Relaxed crystal structures

SrNi2Ge2 (I4/mmm), relaxed in PBEsol:
{"group": "I4/mmm", "cell": {"a": 4.13, "c": 10.143}, "sites": [["Sr", "2a", 0, 0, 0], ["Ni", "4d", 0, 0.5, 0.25], ["Ge", "4e", 0, 0, 0.3606]]}

SrIr2Ge2 (I4/mmm), relaxed in PBEsol:
{"group": "I4/mmm", "cell": {"a": 4.175, "c": 10.663}, "sites": [["Sr", "2a", 0, 0, 0], ["Ir", "4d", 0, 0.5, 0.25], ["Ge", "4e", 0, 0, 0.3714]]}

SrGe3 (Pm-3m), relaxed in PBEsol:
{"group": "Pm-3m", "cell": {"a": 4.4}, "sites": [["Sr", "1a", 0, 0, 0], ["Ge", "3c", 0, 0.5, 0.5]]}

SrSnGe (Cmcm), relaxed in r2SCAN:
{"group": "Cmcm", "cell": {"a": 4.358, "b": 19.996, "c": 4.08}, "sites": [["Sr", "4c", 0, 0.1003, 0.25], ["Sn", "4c", 0, 0.7415, 0.25], ["Ge", "4c", 0, 0.4637, 0.25]]}

SrGeSb (Cmcm), relaxed in r2SCAN:
{"group": "Cmcm", "cell": {"a": 4.417, "b": 19.239, "c": 4.14}, "sites": [["Sr", "4c", 0, 0.1044, 0.25], ["Sb", "4c", 0, 0.7441, 0.25], ["Ge", "4c", 0, 0.4629, 0.25]]}

SrSnGe2 (P4/mmm), relaxed in PBEsol:
{"group": "P4/mmm", "cell": {"a": 4.613, "c": 4.374}, "sites": [["Sr", "1a", 0, 0, 0], ["Sn", "1c", 0.5, 0.5, 0], ["Ge", "2e", 0, 0.5, 0.5]]}

SrIrGe3 (I4mm), relaxed in PBEsol:
{"group": "I4mm", "cell": {"a": 4.448, "c": 10.06}, "sites": [["Sr", "2a", 0, 0, 0], ["Ir", "2a", 0, 0, 0.3507], ["Ge", "2a", 0, 0, 0.5888], ["Ge", "4b", 0, 0.5, 0.2459]]}

SrGe3 (Pm-3m), relaxed in r2SCAN:
{"group": "Pm-3m", "cell": {"a": 4.461}, "sites": [["Sr", "1a", 0, 0, 0], ["Ge", "3c", 0, 0.5, 0.5]]}
